Relaxed structures from a DFT study of CH3NC(CH3)(O)NCH2 adsorbed on Co(0001)

They can include metastable forms and reference structures, such as a clean host or a free molecule. Learned potentials proposed many of the starting structures, and made any amorphous part.

A slab (C4Co64H8N2O, net moment 103.2 μB), relaxed in rev-vdW-DF2 with the first 32 atoms held:
79
Lattice="9.913 0 0 -4.9565 8.5849 0 0 0 22.5" pbc="T T F"
Co 0 1.431 6
Co 2.478 1.431 6
Co 4.957 1.431 6
Co 7.435 1.431 6
Co -1.239 3.577 6
Co 1.239 3.577 6
Co 3.717 3.577 6
Co 6.196 3.577 6
Co -2.478 5.723 6
Co 0 5.723 6
Co 2.478 5.723 6
Co 4.957 5.723 6
Co -3.717 7.87 6
Co -1.239 7.87 6
Co 1.239 7.87 6
Co 3.717 7.87 6
Co 1.239 0.715 8.001
Co 3.717 0.715 8.001
Co 6.196 0.715 8.001
Co 8.674 0.715 8.001
Co 0 2.862 8.001
Co 2.478 2.862 8.001
Co 4.957 2.862 8.001
Co 7.435 2.862 8.001
Co -1.239 5.008 8.001
Co 1.239 5.008 8.001
Co 3.717 5.008 8.001
Co 6.196 5.008 8.001
Co -2.478 7.154 8.001
Co 0 7.154 8.001
Co 2.478 7.154 8.001
Co 4.957 7.154 8.001
Co 0.011 1.425 10.031
Co 2.493 1.422 10.037
Co 4.957 1.419 10.025
Co 7.443 1.418 10.021
Co -1.227 3.566 10.012
Co 1.245 3.588 10.045
Co 3.724 3.57 10.031
Co 6.204 3.576 10.025
Co -2.462 5.725 10.039
Co 2.465 5.706 10.048
Co 4.963 5.72 10.027
Co -3.701 7.865 10.03
Co 1.233 7.858 10.035
Co 3.729 7.863 10.023
Co -0.006 5.721 10.106
Co -1.228 7.878 10.072
Co 6.207 0.728 11.949
Co 7.416 2.815 11.945
Co 2.526 7.175 11.935
Co 1.248 0.718 11.958
Co 8.692 0.708 11.965
Co 0.02 2.835 11.969
Co 2.482 2.873 11.969
Co 4.952 2.855 11.964
Co -1.3 4.883 11.995
Co 3.731 4.996 11.958
Co 6.169 4.998 11.968
Co -2.491 7.122 12.021
Co 4.983 7.15 11.96
Co 3.745 0.772 12.077
Co 1.246 5.018 12.111
Co 0.05 7.165 12.134
N -1.331 7.259 13.539
N 0.715 6.143 13.687
C 3.768 0.031 13.948
O -1.29 4.93 13.877
H 2.716 6.75 14.067
C -0.68 6.061 14.284
H 2.868 0.451 14.427
H 4.676 0.262 14.529
C 1.748 6.654 14.6
H 1.5 7.642 15.023
H 1.917 5.942 15.427
C -0.791 6.215 15.793
H -1.86 6.186 16.042
H -0.364 7.154 16.167
H -0.297 5.365 16.283

A slab (C4Co64H8N2O, net moment 104.5 μB), relaxed in rev-vdW-DF2 with the first 32 atoms held:
79
Lattice="9.913 0 0 -4.9565 8.5849 0 0 0 22.5" pbc="T T F"
Co 0 1.431 6
Co 2.478 1.431 6
Co 4.957 1.431 6
Co 7.435 1.431 6
Co -1.239 3.577 6
Co 1.239 3.577 6
Co 3.717 3.577 6
Co 6.196 3.577 6
Co -2.478 5.723 6
Co 0 5.723 6
Co 2.478 5.723 6
Co 4.957 5.723 6
Co -3.717 7.87 6
Co -1.239 7.87 6
Co 1.239 7.87 6
Co 3.717 7.87 6
Co 1.239 0.715 8.001
Co 3.717 0.715 8.001
Co 6.196 0.715 8.001
Co 8.674 0.715 8.001
Co 0 2.862 8.001
Co 2.478 2.862 8.001
Co 4.957 2.862 8.001
Co 7.435 2.862 8.001
Co -1.239 5.008 8.001
Co 1.239 5.008 8.001
Co 3.717 5.008 8.001
Co 6.196 5.008 8.001
Co -2.478 7.154 8.001
Co 0 7.154 8.001
Co 2.478 7.154 8.001
Co 4.957 7.154 8.001
Co -0.04 1.457 9.979
Co 2.535 1.456 9.979
Co 6.199 3.572 10.019
Co 0.004 5.716 10.035
Co 2.481 5.717 10.036
Co 4.957 5.727 10.047
Co -3.711 7.812 9.993
Co 1.242 7.861 10.032
Co 4.962 1.419 10.055
Co 7.447 1.413 10.057
Co -1.224 3.575 10.056
Co 1.235 3.561 10.087
Co 3.716 3.576 10.053
Co -2.469 5.723 10.053
Co -1.247 7.861 10.076
Co 3.732 7.873 10.069
Co 1.244 0.725 11.705
Co 6.191 0.697 11.972
Co 4.978 2.872 11.971
Co 7.402 2.872 11.955
Co -1.231 5.015 11.98
Co 1.237 5.014 11.987
Co 3.715 5.018 11.976
Co 6.194 4.978 11.959
Co -0.002 7.144 11.979
Co 2.485 7.147 11.976
Co 3.748 0.682 12.068
Co 8.675 0.709 12.089
Co -0.02 2.883 12.118
Co 2.477 2.901 12.075
Co -2.497 7.147 12.109
Co 4.976 7.164 12.085
O 2.322 1.307 13.358
N -0.022 1.422 13.572
N -3.764 7.803 13.658
C 1.23 0.66 14.048
C 8.679 0.977 14.074
H 7.958 1.742 14.381
H 6.141 5.834 14.398
H 8.667 0.054 14.667
C -3.755 6.858 14.797
H -2.845 6.961 15.413
H 5.272 6.976 15.444
C 1.414 0.958 15.53
H 1.418 2.049 15.648
H 2.38 0.561 15.869
H 0.607 0.535 16.142

A slab (C4Co64H8N2O, net moment 103.9 μB), relaxed in rev-vdW-DF2 with the first 32 atoms held:
79
Lattice="9.913 0 0 -4.9565 8.5849 0 0 0 22.5" pbc="T T F"
Co 0 1.431 6
Co 2.478 1.431 6
Co 4.957 1.431 6
Co 7.435 1.431 6
Co -1.239 3.577 6
Co 1.239 3.577 6
Co 3.717 3.577 6
Co 6.196 3.577 6
Co -2.478 5.723 6
Co 0 5.723 6
Co 2.478 5.723 6
Co 4.957 5.723 6
Co -3.717 7.87 6
Co -1.239 7.87 6
Co 1.239 7.87 6
Co 3.717 7.87 6
Co 1.239 0.715 8.001
Co 3.717 0.715 8.001
Co 6.196 0.715 8.001
Co 8.674 0.715 8.001
Co 0 2.862 8.001
Co 2.478 2.862 8.001
Co 4.957 2.862 8.001
Co 7.435 2.862 8.001
Co -1.239 5.008 8.001
Co 1.239 5.008 8.001
Co 3.717 5.008 8.001
Co 6.196 5.008 8.001
Co -2.478 7.154 8.001
Co 0 7.154 8.001
Co 2.478 7.154 8.001
Co 4.957 7.154 8.001
Co 0.014 1.426 10.033
Co 2.489 1.428 10.032
Co 4.962 1.425 10.03
Co 7.444 1.417 10.021
Co -1.223 3.569 10.009
Co 1.247 3.59 10.04
Co 3.726 3.574 10.027
Co 6.207 3.578 10.019
Co -2.462 5.732 10.039
Co 2.467 5.71 10.042
Co 4.965 5.722 10.027
Co -3.694 7.862 10.036
Co 3.732 7.865 10.022
Co 0 5.726 10.098
Co -1.227 7.863 10.09
Co 1.23 7.854 10.054
Co 7.423 2.824 11.937
Co 2.531 7.172 11.938
Co 1.249 0.713 11.96
Co 6.226 0.741 11.96
Co 8.694 0.706 11.966
Co 3.742 0.777 12.008
Co 0.02 2.838 11.97
Co 2.48 2.888 11.964
Co 4.962 2.879 11.957
Co -1.294 4.892 11.969
Co 3.729 5.003 11.953
Co 6.169 4.999 11.964
Co 4.981 7.153 11.961
Co 1.24 5.019 12.089
Co -2.496 7.113 12.059
Co 0.076 7.23 12.229
N -1.342 7.11 13.641
N 0.752 6.002 13.725
H 3.488 0.64 13.814
C -0.733 8.349 13.792
O -1.26 4.775 13.851
H 2.766 6.494 14.14
C -0.647 5.893 14.304
H 0.04 8.493 14.555
C 1.808 6.364 14.678
H 1.605 7.301 15.226
H 1.964 5.556 15.415
C -0.763 5.982 15.819
H -1.832 5.937 16.062
H -0.342 6.907 16.237
H -0.264 5.117 16.276

A slab (C4Co64H8N2O, net moment 104.5 μB), relaxed in rev-vdW-DF2 with the first 32 atoms held:
79
Lattice="9.913 0 0 -4.9565 8.5849 0 0 0 22.5" pbc="T T F"
Co 0 1.431 6
Co 2.478 1.431 6
Co 4.957 1.431 6
Co 7.435 1.431 6
Co -1.239 3.577 6
Co 1.239 3.577 6
Co 3.717 3.577 6
Co 6.196 3.577 6
Co -2.478 5.723 6
Co 0 5.723 6
Co 2.478 5.723 6
Co 4.957 5.723 6
Co -3.717 7.87 6
Co -1.239 7.87 6
Co 1.239 7.87 6
Co 3.717 7.87 6
Co 1.239 0.715 8.001
Co 3.717 0.715 8.001
Co 6.196 0.715 8.001
Co 8.674 0.715 8.001
Co 0 2.862 8.001
Co 2.478 2.862 8.001
Co 4.957 2.862 8.001
Co 7.435 2.862 8.001
Co -1.239 5.008 8.001
Co 1.239 5.008 8.001
Co 3.717 5.008 8.001
Co 6.196 5.008 8.001
Co -2.478 7.154 8.001
Co 0 7.154 8.001
Co 2.478 7.154 8.001
Co 4.957 7.154 8.001
Co 0.011 1.431 10.023
Co -1.252 3.568 10.042
Co 1.234 3.574 10.02
Co 3.731 3.566 10.033
Co -2.475 5.723 10.039
Co -0.003 5.717 10.027
Co 2.478 5.711 10.015
Co 4.963 5.715 10.033
Co -3.71 7.866 10.033
Co -1.232 7.887 10.048
Co 1.238 7.868 10.015
Co 3.725 7.865 10.016
Co 2.509 1.413 10.056
Co 4.972 1.43 10.115
Co 7.432 1.434 10.051
Co 6.199 3.565 10.07
Co 2.428 2.888 11.933
Co 2.506 7.116 11.93
Co 6.276 0.603 12.021
Co 1.242 0.709 11.962
Co 8.726 0.697 11.952
Co -0.022 2.861 11.963
Co -1.237 5.018 11.97
Co 1.229 5.01 11.965
Co 3.702 5.04 11.956
Co 6.193 5.045 11.986
Co -0.007 7.129 11.957
Co -2.466 7.178 11.977
Co 4.969 7.154 11.97
Co 3.752 0.73 12.137
Co 7.449 2.828 12.058
Co 4.867 2.924 12.113
O 6.266 3.026 13.622
N 4.237 1.881 13.759
N 6.268 0.722 13.976
H 2.191 2.279 14.089
C 5.59 1.993 14.344
H 2.241 7.571 14.539
C 3.143 2.288 14.652
C 1.758 8.498 14.866
H 3.276 3.305 15.06
H 3.014 1.573 15.485
C 5.67 2.351 15.819
H 6.627 0.115 15.938
H 5.252 3.354 15.96
H 6.728 2.387 16.113
H 5.129 1.647 16.466

A slab (C4Co64H8N2O, net moment 104.4 μB), relaxed in rev-vdW-DF2 with the first 32 atoms held:
79
Lattice="9.913 0 0 -4.9565 8.5849 0 0 0 22.5" pbc="T T F"
Co 0 1.431 6
Co 2.478 1.431 6
Co 4.957 1.431 6
Co 7.435 1.431 6
Co -1.239 3.577 6
Co 1.239 3.577 6
Co 3.717 3.577 6
Co 6.196 3.577 6
Co -2.478 5.723 6
Co 0 5.723 6
Co 2.478 5.723 6
Co 4.957 5.723 6
Co -3.717 7.87 6
Co -1.239 7.87 6
Co 1.239 7.87 6
Co 3.717 7.87 6
Co 1.239 0.715 8.001
Co 3.717 0.715 8.001
Co 6.196 0.715 8.001
Co 8.674 0.715 8.001
Co 0 2.862 8.001
Co 2.478 2.862 8.001
Co 4.957 2.862 8.001
Co 7.435 2.862 8.001
Co -1.239 5.008 8.001
Co 1.239 5.008 8.001
Co 3.717 5.008 8.001
Co 6.196 5.008 8.001
Co -2.478 7.154 8.001
Co 0 7.154 8.001
Co 2.478 7.154 8.001
Co 4.957 7.154 8.001
Co -0.004 1.429 10.013
Co 2.475 1.433 10.015
Co 4.962 1.431 10.023
Co 7.439 1.441 10.031
Co 3.72 3.576 10.032
Co -2.471 5.712 10.038
Co 2.465 5.709 10.046
Co 4.956 5.712 10.034
Co -3.719 7.854 10.02
Co -1.238 7.866 10.025
Co 1.242 7.867 10.025
Co 3.713 7.857 10.025
Co -1.222 3.571 10.096
Co 1.231 3.587 10.053
Co 6.217 3.568 10.052
Co 0.007 5.716 10.079
Co 1.266 0.673 11.932
Co 3.718 0.747 11.949
Co 8.663 0.679 11.947
Co 6.201 0.74 11.953
Co 0.066 2.718 12.048
Co 2.503 2.857 11.97
Co 4.948 2.862 11.96
Co 3.701 5.003 11.975
Co 6.163 5.029 11.973
Co 2.473 7.149 11.96
Co 4.945 7.144 11.968
Co -2.496 7.186 11.957
Co -0.02 7.238 11.995
Co 7.421 2.86 12.077
Co 1.251 4.972 12.104
Co -1.269 5.09 12.098
O -2.076 3.96 13.658
N -0.002 5.045 13.674
C -0.6 6.294 13.751
H 0.141 7.156 13.834
N -0.086 2.707 13.89
C -0.77 3.898 14.301
H 0.775 0.875 14.389
H -1.463 6.443 14.413
C 0.21 1.686 14.874
H -0.704 1.235 15.308
H 0.829 2.078 15.702
C -0.952 4.088 15.797
H -1.506 5.015 15.989
H -1.537 3.256 16.209
H 0.02 4.141 16.307
